Relaxed structures: Fm-3m Cu(111) on P-6m2 TaN(11-20)

8 cells of Cu(111) on 3 of TaN(11-20), with [10-1] along [1-100]; the film is strained by +0.5% and −1.1% in the plane and +0.2% along its normal. The learned potential PET-MAD placed the film on the substrate, for up to three pairs of terminations. DFT then relaxed up to 6 Å on each side of the interface, with the rest of the substrate held and the rest of the film rigid, and the same atoms of each slab alone.

The interface (Cu48N24Ta24), relaxed in r2SCAN+rVV10:
96
Lattice="0 5.0758 0 -8.6423 0 0 0 0 35.84" pbc="T T F"
N -7.197 0.935 6.735
N -4.316 0.935 6.735
N -1.435 0.935 6.735
Ta -8.638 2.41 6.691
Ta -5.757 2.41 6.691
Ta -2.876 2.41 6.691
Ta -8.637 0.008 8.015
Ta -5.756 0.008 8.015
Ta -2.876 0.008 8.015
N -7.2 3.382 8.039
N -4.32 3.382 8.039
N -1.439 3.382 8.039
N -7.203 0.844 9.548
N -4.322 0.844 9.548
N -1.441 0.844 9.548
Ta -8.64 2.537 9.531
Ta -5.759 2.537 9.531
Ta -2.878 2.537 9.531
Ta -8.641 0 10.983
Ta -5.76 0 10.983
Ta -2.879 0 10.983
N -7.203 3.395 10.988
N -4.322 3.395 10.988
N -1.441 3.395 10.988
N -7.202 0.854 12.444
N -4.316 0.855 12.453
N -1.444 0.855 12.453
Ta -5.76 2.544 12.457
Ta -2.881 2.545 12.467
Ta -0.001 2.544 12.457
Ta -5.76 0.01 13.903
Ta -2.881 0.015 13.931
Ta -0.001 0.01 13.905
N -7.202 3.381 13.903
N -4.319 3.384 13.917
N -1.443 3.384 13.917
N -7.202 0.866 15.36
N -4.321 0.88 15.406
N -1.442 0.881 15.408
Ta -5.76 2.557 15.405
Ta -2.882 2.557 15.448
Ta -0.003 2.556 15.406
N -7.203 3.458 16.656
N -4.337 3.515 16.696
N -1.427 3.516 16.695
Ta -8.628 5.017 16.78
Ta -5.778 5.018 16.777
Ta -2.882 5.021 16.84
Cu -7.234 2.293 18.31
Cu -2.93 2.201 18.858
Cu -4.979 3.516 18.892
Cu -0.88 3.526 18.87
Cu -5.049 1.008 19.003
Cu -0.779 1.008 19.004
Cu -7.228 4.898 19.045
Cu -2.93 4.865 19.307
Cu -5.859 2.31 20.928
Cu -8 3.54 20.918
Cu -7.97 1.059 21.029
Cu -1.522 2.298 21.005
Cu -5.806 4.81 21.038
Cu -3.676 3.524 21.094
Cu -1.444 4.827 21.135
Cu -3.698 1.07 21.153
Cu -6.497 1.042 23.069
Cu -2.175 1.042 23.117
Cu -4.37 2.317 23.135
Cu -0.025 2.318 23.069
Cu -6.518 3.561 23.067
Cu -2.184 3.566 23.12
Cu -8.635 4.84 23.1
Cu -4.354 4.835 23.126
Cu -5.044 1.038 25.165
Cu -0.723 1.038 25.165
Cu -7.205 2.306 25.165
Cu -2.883 2.306 25.165
Cu -5.044 3.575 25.165
Cu -0.723 3.575 25.165
Cu -7.205 4.844 25.165
Cu -2.883 4.844 25.165
Cu -7.917 1.031 27.201
Cu -3.596 1.031 27.201
Cu -5.756 2.3 27.201
Cu -1.435 2.3 27.201
Cu -7.917 3.569 27.201
Cu -3.596 3.569 27.201
Cu -5.756 4.838 27.201
Cu -1.435 4.838 27.201
Cu -6.464 1.032 29.232
Cu -2.143 1.032 29.232
Cu -8.625 2.301 29.232
Cu -4.303 2.301 29.232
Cu -6.464 3.57 29.232
Cu -2.143 3.57 29.232
Cu -8.625 4.838 29.232
Cu -4.303 4.838 29.232

The strained slab of Fm-3m Cu(111) alone (Cu48), relaxed in r2SCAN+rVV10:
48
Lattice="0 5.0758 0 -8.6423 0 0 0 0 24" pbc="T T F"
Cu -5.139 1.064 6.881
Cu -0.818 1.063 6.882
Cu -7.3 2.332 6.882
Cu -2.978 2.332 6.881
Cu -5.139 3.601 6.881
Cu -0.818 3.601 6.882
Cu -7.3 4.87 6.882
Cu -2.978 4.87 6.881
Cu -7.989 1.063 8.916
Cu -3.668 1.063 8.916
Cu -5.829 2.332 8.916
Cu -1.508 2.332 8.916
Cu -7.989 3.601 8.916
Cu -3.668 3.601 8.916
Cu -5.829 4.87 8.916
Cu -1.508 4.87 8.916
Cu -6.505 1.064 10.966
Cu -2.184 1.064 10.966
Cu -4.345 2.333 10.966
Cu -0.024 2.333 10.966
Cu -6.505 3.601 10.966
Cu -2.184 3.601 10.966
Cu -4.345 4.87 10.966
Cu -0.024 4.87 10.966
Cu -5.058 1.063 13.019
Cu -0.737 1.063 13.019
Cu -7.219 2.332 13.019
Cu -2.898 2.332 13.019
Cu -5.058 3.601 13.019
Cu -0.737 3.601 13.019
Cu -7.219 4.87 13.019
Cu -2.898 4.87 13.019
Cu -7.931 1.057 15.055
Cu -3.61 1.057 15.055
Cu -5.771 2.326 15.055
Cu -1.45 2.326 15.055
Cu -7.931 3.595 15.055
Cu -3.61 3.595 15.055
Cu -5.771 4.864 15.055
Cu -1.45 4.864 15.055
Cu -6.478 1.058 17.087
Cu -2.157 1.058 17.087
Cu -8.639 2.326 17.087
Cu -4.318 2.326 17.087
Cu -6.478 3.595 17.087
Cu -2.157 3.595 17.087
Cu -8.639 4.864 17.087
Cu -4.318 4.864 17.087
